Relaxed structures from a DFT study of the gas-phase oxidative addition RuH2(PF3)3 + H2 → RuH4(PF3)3

They can include metastable forms and fragments. Learned potentials proposed many of the starting structures.

A free molecule (9 F, 2 H, 3 P and 1 Ru atoms, singlet), relaxed in ωB97X-D3(BJ):
15
pbc="F F F"
Ru 0.399 -0.271 -0.064
F 0.339 -3.24 1.293
P -0.557 -2.078 0.756
F -1.432 -2.888 -0.24
F -1.584 -2.02 1.931
F -0.834 2.618 0.806
P -0.291 1.265 1.369
F -1.488 0.95 2.324
F 0.691 1.852 2.44
F 0.835 2.562 -1.722
P 1.07 1.017 -1.717
F 2.578 1.018 -2.122
F 0.445 0.71 -3.106
H 0.808 -1.396 -1.195
H -0.978 -0.099 -0.751

A free molecule (9 F, 4 H, 3 P and 1 Ru atoms, singlet), relaxed in ωB97X-D3(BJ):
17
pbc="F F F"
Ru 0.259 0.215 0.166
F 1.658 -2.469 1.384
P 0.829 -1.207 1.758
F 1.714 -0.681 2.921
F -0.278 -1.906 2.606
F -1.607 -0.867 -2.274
P -1.359 -1.004 -0.743
F -1.243 -2.555 -0.655
F -2.834 -0.867 -0.267
F 0.646 1.749 -2.69
P 0.145 1.926 -1.228
F 0.937 3.211 -0.863
F -1.234 2.583 -1.537
H 0.587 1.342 1.265
H -0.996 0.763 1.035
H 0.929 -0.739 -0.987
H 1.847 0.506 0.112

An intermediate (9 F, 4 H, 3 P and 1 Ru atoms, singlet), relaxed in ωB97X-D3(BJ):
17
pbc="F F F"
Ru 0.207 0.15 0.273
F -1.465 -0.945 -2.312
P -1.502 -0.827 -0.758
F -2.936 -0.217 -0.619
F -1.869 -2.312 -0.434
F -1.222 2.458 -1.553
P -0.217 2.207 -0.383
F 0.974 3.032 -0.943
F -0.771 3.264 0.624
F 1.154 -2.955 -0.157
P 1.461 -1.629 0.608
F 1.632 -2.225 2.041
F 2.965 -1.51 0.234
H 0.999 0.133 -1.125
H 1.56 0.878 0.828
H -0.841 0.047 1.702
H -0.128 0.451 1.973
